Relaxed point defects in Mn11AsAl7CaCdSi11O48 (P1)

Each is one defect in a periodic cell, named by the atoms that it adds and removes. Nearby atoms may have rearranged, and its site needn't be the most stable one. Unless it was free, the lattice is the bulk crystal's, which may come from another functional.

One O vacancy (Al7AsCaCdMn11O47Si11, net moment 5 μB), relaxed in r2SCAN+U:
79
Lattice="-3.2792 -4.774 -8.292 3.4486 -9.5663 -0.0095 -3.2798 -19.1205 -0.0015" pbc="T T T"
Al -1.472 -23.931 -8.268
Al -3.191 -19.121 -8.294
Mn 0.129 -14.374 -8.274
Al -1.586 -9.541 -8.286
O -3.092 -24.927 -8.234
O -2.112 -17.765 -7.561
O -2.739 -10.933 -7.619
O -2.152 -20.43 -7.405
O -2.682 -8.238 -7.425
Ca -2.347 -30.43 -7.256
O -4.044 -15.736 -7.259
Mn -2.336 -26.857 -7.213
Si -2.451 -16.182 -7.25
O -0.864 -12.865 -7.218
Si -2.453 -12.509 -7.209
O -3.807 -28.781 -6.704
O -4.347 -18.98 -6.741
O -2.015 -23.083 -6.638
O -2.716 -5.609 -6.476
Si -2.394 -21.536 -6.221
Mn -0.709 -19.122 -6.241
Si -2.416 -7.189 -6.187
Mn -4.002 -23.972 -5.97
O -4.098 -26.194 -5.775
O -3.996 -21.744 -5.841
O -2.03 -15.719 -5.726
O -2.858 -12.973 -5.677
Si -4.083 -18.526 -5.177
Mn -4.078 -14.92 -5.151
Mn -0.73 -13.734 -5.17
Si -0.753 -10.175 -5.16
O -1.594 -26.764 -5.077
O 0.021 -17.373 -5.057
O 0.204 -11.497 -5.06
O -1.453 -20.908 -5.026
O -2.335 -10.487 -4.866
O -2.511 -18.222 -4.82
O -2.725 -24.453 -4.231
Al 0.149 -21.527 -4.151
Al -1.565 -16.711 -4.179
O 1.338 -13.788 -4.209
O -4.425 -19.702 -4.089
Al 1.787 -11.954 -4.134
Al 0.099 -7.205 -4.121
O -0.343 -9.052 -4.03
O -0.604 -15.234 -3.494
O -0.806 -23.017 -3.448
O -3.16 -16.044 -3.291
O -1.698 -12.574 -3.265
O -3.352 -21.975 -3.209
O -1.498 -6.687 -3.194
Si -2.387 -23.293 -3.1
Mn -2.411 -19.737 -3.116
Si 0.964 -14.944 -3.101
Cd -2.449 -8.975 -3.123
O -0.297 -20.543 -2.611
O -1.089 -17.762 -2.647
O 0.84 -11.789 -2.503
O 0.995 -7.314 -2.479
Si -0.687 -26.249 -2.127
Mn -2.453 -14.313 -2.067
Si -0.736 -11.966 -2.071
Mn 0.933 -9.567 -2.004
O -0.271 -27.782 -1.792
O -1.108 -10.437 -1.594
O 1.216 -14.479 -1.543
O 0.618 -4.639 -1.55
Si -0.692 -20.964 -1.071
O -2.273 -20.589 -1.068
O 0.942 -17.742 -0.99
Mn 2.625 -12.527 -1.037
Mn -0.8 -6.58 -1.049
O -0.464 -25.171 -0.902
As -0.816 -17.479 -0.928
O -0.991 -13.076 -0.889
O -0.395 -22.529 -0.65
O -1.032 -15.724 -0.741
O 1.674 -10.704 -0.154
O -0.078 -8.51 -0.049
